Relaxed structures from a DFT study of gaseous Pd(allyl)(NH2); name: (allyl)(amido)palladium

They can include metastable forms and fragments. An ion may have rearranged or come apart. Learned potentials proposed many of the starting structures.

The neutral form of Pd(allyl)(NH2) (3 C, 7 H, 1 N and 1 Pd atoms, singlet), relaxed in ωB97X-D3(BJ):
12
pbc="F F F"
Pd -0.178 -0.715 0.025
C 0.21 1.21 0.665
C -0.233 1.265 -0.686
C 0.467 0.52 -1.635
H -0.429 1.609 1.445
H 1.273 1.219 0.887
H -1.236 1.617 -0.909
H 1.541 0.387 -1.555
H 0.039 0.364 -2.618
N -0.416 -2.273 1.138
H -1.324 -2.557 1.481
H 0.286 -2.646 1.763

The cation of Pd(allyl)(NH2) (3 C, 7 H, 1 N and 1 Pd atoms, charge +1, doublet), relaxed in ωB97X-D3(BJ):
12
pbc="F F F"
Pd -0.13 -0.84 -0.241
C 0.14 1.029 0.644
C -0.262 1.258 -0.7
C 0.521 0.658 -1.678
H -0.543 1.258 1.455
H 1.196 1.024 0.899
H -1.262 1.615 -0.925
H 1.59 0.528 -1.531
H 0.155 0.579 -2.697
N -0.416 -2.118 1.29
H -1.203 -2.111 1.937
H 0.214 -2.879 1.546

The anion of Pd(allyl)(NH2) (3 C, 7 H, 1 N and 1 Pd atoms, charge -1, doublet), relaxed in ωB97X-D3(BJ):
12
pbc="F F F"
Pd -0.168 -0.82 0.007
C 0.243 1.437 0.672
C -0.218 1.202 -0.633
C 0.484 0.501 -1.638
H -0.408 1.911 1.398
H 1.299 1.385 0.912
H -1.248 1.488 -0.851
H 1.57 0.455 -1.616
H 0.032 0.401 -2.62
N -0.397 -2.541 1.088
H -1.348 -2.779 1.351
H 0.159 -2.641 1.931
